Relaxed point defects in SbITe10Mg12 (P-42m)

Each is one defect in a periodic cell, named by the atoms that it adds and removes. Nearby atoms may have rearranged, and its site needn't be the most stable one. Unless it was free, the lattice is the bulk crystal's, which may come from another functional.

Mg in place of one Sb atom (I4Mg49Sb3Te40, charge +4, atomic moments summing to 0.3 μB), loosely relaxed in r2SCAN+rVV10:
96
Lattice="12.8846 0 0 0 12.8846 0 0 0 19.5004" pbc="T T T"
Sb 6.386 6.376 0.026
I 9.58 3.27 0.098
I 3.264 9.585 0.09
I 9.713 9.714 0.103
Mg 11.384 5.046 1.744
Mg 7.858 7.859 1.696
Mg 5.048 11.387 1.738
Mg 7.802 1.433 1.783
Mg 4.931 4.935 1.772
Mg 1.428 7.806 1.778
Mg 1.86 1.86 2.097
Mg 10.289 10.292 3.071
Te 9.644 0.037 3.315
Te 12.788 3.228 3.326
Te 9.696 6.559 3.34
Te 0.033 9.644 3.315
Te 6.558 9.7 3.339
Te 3.227 12.784 3.323
Te 6.415 3.219 3.355
Te 3.218 6.425 3.352
Mg 8.059 4.862 4.936
Mg 4.862 8.065 4.937
Mg 4.799 1.611 4.972
Mg 11.254 1.572 5.021
Mg 1.615 4.806 4.971
Mg 11.484 7.929 5.044
Mg 1.569 11.255 5.02
Mg 7.929 11.487 5.043
Te 9.718 9.72 6.319
Te 3.219 3.221 6.549
Te 9.656 3.244 6.523
Te 6.449 6.451 6.512
Te 3.242 9.659 6.524
Te 0.03 0.032 6.569
Te 6.348 0.08 6.653
Te 0.079 6.35 6.653
Mg 8.084 8.087 8.035
Mg 4.849 4.851 8.146
Mg 11.281 11.282 8.097
Mg 1.632 1.632 8.196
Mg 8.053 1.671 8.174
Mg 11.255 4.793 8.199
Mg 1.669 8.054 8.175
Mg 4.792 11.257 8.2
Te 9.647 6.485 9.698
Te 6.482 9.65 9.701
Te 12.879 9.671 9.703
Te 9.669 12.881 9.702
Te 3.228 0.017 9.792
Te 0.014 3.228 9.789
Te 6.46 3.27 9.775
Te 3.269 6.462 9.777
Mg 11.249 1.616 11.302
Mg 4.851 1.652 11.339
Mg 1.65 4.85 11.337
Mg 8.072 4.886 11.347
Mg 4.884 8.075 11.349
Mg 11.258 8.076 11.28
Mg 1.613 11.253 11.302
Mg 8.076 11.261 11.28
Te 6.499 0.007 12.914
Te 12.883 6.491 12.912
Te 9.617 9.619 12.95
Te 12.873 12.876 12.905
Te 3.247 3.248 12.989
Te 9.713 3.255 12.971
Te 6.455 6.457 12.985
Te 3.252 9.72 12.976
Mg 11.253 11.251 14.345
Mg 1.596 1.6 14.428
Mg 8.004 1.695 14.44
Mg 1.691 7.995 14.427
Mg 11.319 4.9 14.519
Mg 4.9 11.337 14.514
Mg 4.858 4.859 14.566
Mg 8.03 8.039 14.591
Te 3.226 0.07 16.148
Te 0.072 3.238 16.139
Te 6.483 3.224 16.188
Te 9.676 6.434 16.198
Te 3.226 6.494 16.186
Te 6.422 9.687 16.2
Te 12.816 9.675 16.248
Te 9.677 12.811 16.239
Mg 2.255 10.74 17.305
Mg 10.815 2.189 17.376
Mg 12.092 12.082 17.626
Mg 5.004 1.501 17.763
Mg 1.505 5.006 17.76
Mg 7.882 5.021 17.771
Mg 5.029 7.879 17.779
Mg 11.304 7.85 17.912
Mg 7.855 11.308 17.908
Sb 6.405 0.015 19.49
I 3.169 3.168 19.47
Sb 0.013 6.398 19.491

Mg in place of one Sb atom (I4Mg49Sb3Te40, charge -2, atomic moments summing to 0.2 μB), relaxed in r2SCAN+rVV10:
96
Lattice="12.8846 0 0 0 12.8846 0 0 0 19.5004" pbc="T T T"
Sb 6.371 6.494 0.007
I 3.209 9.677 0.042
I 9.435 3.457 0.172
Mg 11.665 1.207 0.623
Mg 12.189 11.408 1.428
Mg 1.419 0.81 1.513
Mg 8 7.92 1.639
Mg 7.956 1.435 1.73
Mg 4.951 4.878 1.654
Mg 11.466 4.93 1.74
Mg 1.577 7.885 1.674
Mg 5.004 11.308 1.666
Te 9.827 12.775 3.142
Te 0.14 3.128 3.216
Te 6.451 3.186 3.322
Te 3.271 6.38 3.319
Te 9.699 6.436 3.318
Te 6.527 9.628 3.305
Te 0.106 9.545 3.384
Te 3.335 12.784 3.37
Mg 11.333 1.571 4.778
Mg 8.133 11.328 4.834
Mg 4.853 1.599 4.944
Mg 1.587 4.803 4.894
Mg 8.079 4.809 4.894
Mg 4.88 8.028 4.877
Mg 11.283 8.032 4.948
Mg 1.677 11.211 4.945
Te 3.223 3.213 6.539
Te 9.719 3.165 6.459
Te 6.47 6.419 6.524
Te 9.671 9.682 6.524
Te 0.019 12.864 6.492
Te 6.494 12.866 6.529
Te 0.015 6.418 6.561
Te 3.289 9.604 6.56
Mg 1.598 1.594 8.118
Mg 8.103 1.604 8.113
Mg 4.834 4.833 8.13
Mg 11.277 4.782 8.117
Mg 8.056 8.065 8.118
Mg 4.869 11.267 8.136
Mg 11.289 11.289 8.122
Mg 1.629 8.037 8.153
Te 6.465 3.213 9.714
Te 9.662 6.423 9.709
Te 0.018 9.682 9.735
Te 3.211 12.864 9.723
Te 0.002 3.198 9.762
Te 3.239 6.434 9.774
Te 6.451 9.649 9.768
Te 9.678 12.879 9.768
Mg 4.825 1.612 11.312
Mg 8.036 4.847 11.347
Mg 11.268 8.053 11.308
Mg 11.287 1.594 11.398
Mg 1.601 4.831 11.375
Mg 4.811 8.079 11.401
Mg 1.614 11.277 11.392
Mg 8.039 11.284 11.383
Te 3.247 3.221 12.945
Te 9.64 3.231 12.95
Te 0 6.492 12.935
Te 9.65 9.626 12.935
Te 6.365 12.87 12.949
Te 6.431 6.447 12.974
Te 3.205 9.677 13.02
Te 0.008 12.875 13.006
Mg 7.977 1.629 14.528
Mg 11.244 4.891 14.531
Mg 1.689 1.596 14.607
Mg 4.798 4.856 14.603
Mg 8.02 8.082 14.603
Mg 11.283 11.181 14.592
Mg 1.537 8.108 14.658
Mg 4.74 11.346 14.689
Te 0.038 3.312 16.042
Te 9.561 12.83 16.025
Te 6.407 3.226 16.191
Te 3.19 6.461 16.208
Te 9.646 6.464 16.188
Te 6.407 9.685 16.206
Te 0.035 9.747 16.29
Te 3.093 12.842 16.337
Mg 11.807 1.057 17.326
Mg 4.906 1.458 17.792
Mg 1.482 4.911 17.825
Mg 7.843 5.03 17.779
Mg 4.869 8.005 17.842
Mg 11.419 7.968 17.782
Mg 7.965 11.39 17.816
Mg 0.83 11.973 18.381
Sb 6.451 0.003 19.495
I 3.215 3.183 19.486
Sb 12.882 6.443 19.497
I 9.677 9.647 19.46

Te in place of one Sb atom (I8Mg96Sb7Te81, charge +1), relaxed in r2SCAN+rVV10:
192
Lattice="12.8846 12.8846 0 -12.8846 12.8846 0 0 0 19.5004" pbc="T T T"
Te -0.001 0.001 -0.002
Sb -6.443 6.443 0.011
Sb -0.003 6.451 0
I -9.686 9.686 0.001
I -3.226 9.661 0.008
I 3.22 9.664 0
I 9.683 9.687 -0.001
Sb -6.434 12.883 0
Sb 0 12.885 0.001
Sb 6.429 12.887 -0.001
I -3.221 16.105 0
I 3.225 16.112 0.009
Sb 0.001 19.319 0.001
Mg 1.545 1.547 1.747
Mg -1.497 4.994 1.7
Mg 4.97 4.972 1.716
Mg -4.956 7.929 1.712
Mg 1.483 7.938 1.707
Mg 7.912 7.913 1.719
Mg -7.89 11.39 1.703
Mg -1.483 11.402 1.705
Mg 4.946 11.4 1.709
Mg -4.948 14.37 1.708
Mg 1.483 14.369 1.704
Mg 7.886 14.381 1.701
Mg -1.485 17.833 1.709
Mg 4.955 17.843 1.712
Mg 1.493 20.776 1.704
Mg 11.336 11.342 1.75
Te -0.024 3.21 3.284
Te -3.229 6.44 3.32
Te 3.213 6.438 3.303
Te -6.445 9.657 3.321
Te -0.002 9.663 3.312
Te 6.445 9.671 3.305
Te -9.677 12.863 3.285
Te -3.222 12.883 3.312
Te 3.221 12.888 3.312
Te 9.673 12.91 3.285
Te -6.448 16.1 3.303
Te 0.002 16.107 3.312
Te 6.444 16.115 3.321
Te -3.215 19.332 3.305
Te 3.227 19.33 3.321
Te 0.021 22.562 3.285
Mg -4.835 4.836 4.939
Mg 1.611 4.831 4.92
Mg 4.833 8.049 4.92
Mg -8.05 8.05 4.939
Mg -1.609 8.057 4.929
Mg -4.828 11.277 4.929
Mg 1.609 11.275 4.926
Mg 8.052 11.273 4.922
Mg -8.054 14.498 4.92
Mg -1.61 14.495 4.926
Mg 4.827 14.494 4.928
Mg -4.836 17.719 4.92
Mg 1.608 17.713 4.929
Mg -1.613 20.939 4.921
Mg -1.611 1.612 4.954
Mg -11.275 11.275 4.953
Te 0 0.001 6.541
Te -3.221 3.221 6.536
Te 3.209 3.21 6.523
Te -6.443 6.443 6.543
Te -0.004 6.428 6.527
Te 6.441 6.443 6.53
Te -9.664 9.665 6.535
Te -3.225 9.66 6.536
Te 3.224 9.659 6.526
Te 9.674 9.675 6.523
Te -6.457 12.882 6.526
Te -0.001 12.885 6.537
Te 6.454 12.889 6.528
Te -3.226 16.11 6.526
Te 3.224 16.11 6.536
Te 0.002 19.342 6.527
Mg -1.61 4.833 8.149
Mg 4.828 4.83 8.129
Mg 1.613 8.046 8.134
Mg 8.054 8.055 8.13
Mg -8.053 11.276 8.148
Mg -1.612 11.274 8.146
Mg 4.837 11.271 8.134
Mg 11.271 11.273 8.15
Mg -4.839 14.5 8.133
Mg 1.61 14.497 8.146
Mg 8.051 14.495 8.149
Mg -1.615 17.724 8.134
Mg 1.609 20.938 8.148
Mg 1.612 1.612 8.151
Mg -4.833 8.053 8.152
Mg 4.831 17.718 8.152
Te 3.223 6.436 9.742
Te 0.003 9.652 9.746
Te 6.448 9.66 9.742
Te -3.234 12.889 9.747
Te 3.231 12.882 9.747
Te -6.45 16.109 9.742
Te -0.005 16.118 9.747
Te -3.225 19.334 9.743
Te -0.002 22.551 9.75
Te 0.001 3.22 9.751
Te -3.221 6.437 9.758
Te -6.45 9.665 9.757
Te -9.666 12.886 9.751
Te 9.665 12.884 9.751
Te 6.447 16.106 9.757
Te 3.217 19.334 9.756
Mg -1.612 1.612 11.349
Mg 4.832 8.052 11.349
Mg -11.274 11.273 11.348
Mg -4.834 17.717 11.349
Mg -4.829 4.829 11.367
Mg 1.613 4.833 11.351
Mg -1.609 8.049 11.363
Mg -8.057 8.056 11.366
Mg -4.837 11.276 11.363
Mg 1.612 11.272 11.354
Mg 8.051 11.271 11.351
Mg -8.052 14.498 11.351
Mg -1.613 14.498 11.355
Mg 4.835 14.493 11.363
Mg 1.607 17.721 11.363
Mg -1.614 20.936 11.35
Te -0.001 0 12.959
Te -3.211 3.21 12.977
Te 3.222 3.223 12.967
Te -6.443 6.443 12.966
Te 0.006 6.43 12.972
Te 6.442 6.442 12.959
Te -9.676 9.675 12.977
Te -3.221 9.664 12.967
Te 3.225 9.66 12.965
Te 9.661 9.662 12.967
Te -6.456 12.891 12.972
Te 0 12.885 12.962
Te 6.454 12.878 12.972
Te -3.226 16.111 12.966
Te 3.22 16.106 12.967
Te -0.007 19.34 12.973
Mg 1.611 1.611 14.545
Mg 11.273 11.273 14.545
Mg -1.611 4.832 14.576
Mg 4.837 4.837 14.566
Mg 8.047 8.048 14.567
Mg -4.831 8.054 14.568
Mg 1.609 8.058 14.573
Mg -8.054 11.273 14.576
Mg -1.61 11.276 14.575
Mg 4.826 11.275 14.573
Mg -4.828 14.494 14.573
Mg 1.609 14.494 14.575
Mg 8.052 14.495 14.576
Mg -1.611 17.713 14.575
Mg 4.83 17.716 14.569
Mg 1.61 20.937 14.577
Te 0.021 3.209 16.214
Te -3.217 6.441 16.19
Te 3.227 6.443 16.181
Te -6.444 9.668 16.191
Te 0 9.663 16.19
Te 6.44 9.656 16.182
Te -9.677 12.905 16.215
Te -3.222 12.885 16.19
Te 3.221 12.884 16.19
Te 9.675 12.863 16.214
Te -6.443 16.112 16.182
Te -0.001 16.107 16.19
Te 6.442 16.102 16.191
Te -3.23 19.327 16.184
Te 3.216 19.329 16.191
Te -0.023 22.56 16.215
Mg -1.55 1.549 17.752
Mg -4.981 4.981 17.77
Mg 1.489 5 17.794
Mg -7.906 7.906 17.772
Mg -1.49 7.94 17.794
Mg 4.951 7.932 17.796
Mg -11.337 11.334 17.754
Mg -4.946 11.396 17.794
Mg 1.481 11.403 17.795
Mg 7.883 11.395 17.795
Mg -7.886 14.374 17.793
Mg -1.482 14.366 17.795
Mg 4.943 14.375 17.794
Mg -4.954 17.836 17.797
Mg 1.488 17.831 17.795
Mg -1.492 20.771 17.796
I 3.199 3.198 19.496
Sb 6.442 6.443 19.489
I 9.683 16.083 19.498

Te in place of one I atom (I7Mg96Sb8Te81, charge -1), relaxed in r2SCAN+rVV10:
192
Lattice="12.8846 12.8846 0 -12.8846 12.8846 0 0 0 19.5004" pbc="T T T"
I -3.217 3.222 -0.001
Te 3.216 3.226 -0.001
Sb 6.447 6.447 0.04
I -9.664 9.668 0
I 3.221 9.659 0
I 9.663 9.664 0.007
Sb 6.441 12.885 0.004
Sb 12.878 12.882 0.038
I -3.226 16.105 0
I 3.221 16.106 0
Sb 0 19.326 0.004
Mg 1.594 1.599 1.573
Mg 4.844 4.845 1.574
Mg -1.448 4.967 1.696
Mg -4.957 7.932 1.702
Mg 1.474 7.885 1.695
Mg 7.926 7.927 1.715
Mg -7.923 11.443 1.697
Mg -1.488 11.396 1.702
Mg 4.956 11.39 1.704
Mg 11.4 11.403 1.714
Mg -4.999 14.36 1.695
Mg 1.48 14.366 1.707
Mg 7.936 14.37 1.703
Mg -1.495 17.842 1.704
Mg 4.96 17.846 1.707
Mg 1.484 20.822 1.704
Te -0.004 3.202 3.292
Te -3.222 6.44 3.301
Te 3.238 6.44 3.293
Te -6.45 9.668 3.301
Te 0.003 9.661 3.301
Te 6.443 9.67 3.328
Te -9.687 12.887 3.294
Te -3.224 12.888 3.3
Te 3.221 12.885 3.317
Te 9.655 12.882 3.327
Te -6.443 16.126 3.293
Te -0.001 16.108 3.316
Te 6.442 16.104 3.316
Te -3.215 19.33 3.327
Te 3.219 19.327 3.316
Te -0.004 22.543 3.327
Mg -1.596 1.621 4.909
Mg -4.824 4.837 4.921
Mg 1.609 4.828 4.872
Mg -1.606 8.047 4.913
Mg 4.819 8.034 4.908
Mg -8.05 8.062 4.921
Mg -11.265 11.292 4.91
Mg -4.841 11.282 4.912
Mg 1.605 11.264 4.921
Mg 8.049 11.277 4.933
Mg -8.056 14.499 4.871
Mg -1.62 14.491 4.921
Mg 4.833 14.493 4.928
Mg -4.849 17.706 4.909
Mg 1.608 17.718 4.928
Mg -1.608 20.935 4.932
Te 3.22 3.222 6.516
Te 0.006 6.435 6.528
Te 6.446 6.447 6.539
Te -3.224 9.666 6.524
Te 3.224 9.663 6.535
Te 9.663 9.664 6.541
Te -6.451 12.894 6.527
Te 0.001 12.887 6.536
Te 6.439 12.887 6.547
Te 12.878 12.881 6.54
Te -3.22 16.111 6.536
Te 3.221 16.106 6.537
Te 9.661 16.101 6.536
Te 0.002 19.325 6.547
Te 6.44 19.326 6.537
Te 3.216 22.548 6.536
Mg 1.613 1.617 8.129
Mg -1.605 4.832 8.134
Mg 4.824 4.829 8.128
Mg 1.61 8.046 8.133
Mg -4.831 8.056 8.135
Mg 8.05 8.051 8.146
Mg -8.055 11.283 8.133
Mg -1.613 11.273 8.135
Mg 4.829 11.27 8.145
Mg 11.274 11.276 8.147
Mg -4.84 14.497 8.134
Mg 1.609 14.494 8.142
Mg 8.055 14.497 8.145
Mg -1.614 17.715 8.145
Mg 4.832 17.717 8.142
Mg 1.611 20.941 8.146
Te -3.222 6.443 9.742
Te 3.22 6.442 9.749
Te -6.445 9.665 9.742
Te 0 9.664 9.742
Te -9.665 12.892 9.75
Te -3.222 12.887 9.742
Te -6.449 16.108 9.748
Te 0.003 3.224 9.751
Te 6.44 9.663 9.758
Te 3.221 12.887 9.75
Te 9.662 12.887 9.758
Te 0.002 16.106 9.75
Te 6.439 16.106 9.75
Te -3.222 19.325 9.758
Te 3.22 19.324 9.75
Te 0 22.549 9.758
Mg -1.604 1.613 11.366
Mg -4.83 4.831 11.355
Mg 1.616 4.829 11.371
Mg 4.83 8.047 11.367
Mg -8.055 8.056 11.355
Mg -1.609 8.052 11.354
Mg -11.273 11.282 11.366
Mg -4.834 11.276 11.354
Mg 1.611 11.271 11.355
Mg 8.054 11.272 11.365
Mg -8.058 14.501 11.371
Mg -1.614 14.497 11.355
Mg 4.832 14.495 11.358
Mg -4.84 17.715 11.366
Mg 1.609 17.718 11.359
Mg -1.614 20.94 11.365
Te 0.007 0.009 12.971
Te -3.223 3.227 12.964
Te 3.222 3.224 12.983
Te -0.004 6.448 12.961
Te 6.434 6.436 12.972
Te -9.659 9.663 12.964
Te -3.222 9.664 12.96
Te 3.216 9.665 12.964
Te 9.662 9.664 12.976
Te -6.438 12.88 12.961
Te 0.001 12.887 12.954
Te 6.44 12.887 12.963
Te -3.221 16.101 12.964
Te 3.22 16.106 12.963
Te 0 19.326 12.964
Te 6.44 19.325 12.954
Mg 1.613 1.614 14.625
Mg -1.595 4.823 14.591
Mg 4.829 4.832 14.629
Mg 1.622 8.036 14.593
Mg 8.045 8.047 14.587
Mg -4.837 8.053 14.569
Mg -8.065 11.293 14.592
Mg -1.61 11.278 14.57
Mg 4.836 11.265 14.579
Mg 11.28 11.281 14.587
Mg -4.85 14.507 14.592
Mg 1.608 14.493 14.572
Mg 8.061 14.492 14.578
Mg -1.62 17.721 14.58
Mg 4.832 17.719 14.573
Mg 1.605 20.948 14.579
Te 0.003 3.243 16.205
Te -3.23 6.446 16.172
Te 3.201 6.443 16.209
Te -6.442 9.659 16.175
Te -0.003 9.67 16.173
Te 6.439 9.664 16.199
Te -9.645 12.889 16.208
Te -3.217 12.883 16.175
Te 3.219 12.884 16.184
Te 9.665 12.89 16.197
Te -6.445 16.087 16.208
Te 0 16.104 16.184
Te 6.442 16.108 16.184
Te -3.224 19.324 16.199
Te 3.221 19.328 16.184
Te 0.003 22.551 16.199
Mg -1.443 1.479 17.801
Mg -4.948 4.958 17.797
Mg -7.929 7.938 17.797
Mg -1.487 7.928 17.785
Mg 4.967 7.889 17.805
Mg -11.409 11.442 17.804
Mg -4.963 11.404 17.789
Mg 1.484 11.389 17.797
Mg 7.931 11.399 17.798
Mg -1.495 14.37 17.797
Mg 4.96 14.366 17.793
Mg 1.481 17.846 17.793
Mg -4.999 17.851 17.805
Mg -1.488 20.815 17.798
Mg 1.593 4.849 17.926
Mg -8.044 14.486 17.927
Sb -6.444 6.442 19.497
Sb -0.01 6.449 19.46
I -3.223 9.665 19.494
Sb -6.444 12.882 19.461
Sb 0 12.885 19.497
